Relaxed crystal structures

TaON (P21/m), relaxed in r2SCAN:
{"group": "P2_1/m", "cell": {"a": 5.282, "b": 3.306, "c": 3.87, "beta": 106.59}, "sites": [["Ta", "2e", 0.2118, 0.25, 0.347], ["N", "2e", 0.0608, 0.25, 0.7697], ["O", "2e", 0.5713, 0.25, 0.7291]]}

TaON (Pmn21), relaxed in r2SCAN:
{"group": "Pmn2_1", "cell": {"a": 3.26, "b": 4.917, "c": 3.888}, "sites": [["Ta", "2a", 0, 0.2178, 0], ["N", "2a", 0, 0.0435, 0.4943], ["O", "2a", 0, 0.5577, 0.2824]]}

WON (P21/m), relaxed in r2SCAN:
{"group": "P2_1/m", "cell": {"a": 3.933, "b": 3.139, "c": 5.212, "beta": 106.88}, "sites": [["W", "2e", 0.1304, 0.25, 0.2935], ["O", "2e", 0.7603, 0.25, 0.9336], ["N", "2e", 0.7169, 0.25, 0.4406]]}

HfZrO (P3m1), relaxed in r2SCAN:
{"group": "P3m1", "cell": {"a": 3.235, "c": 5.174}, "sites": [["Hf", "1b", "1/3", "2/3", 0.244], ["Zr", "1c", "2/3", "1/3", 0.7178], ["O", "1a", 0, 0, -0.0108]]}

BiOF (P63mc), relaxed in r2SCAN:
{"group": "P6_3mc", "cell": {"a": 4.078, "c": 5.87}, "sites": [["Bi", "2b", "1/3", "2/3", 0.25], ["O", "2b", "1/3", "2/3", 0.8778], ["F", "2a", 0, 0, 0.1258]]}
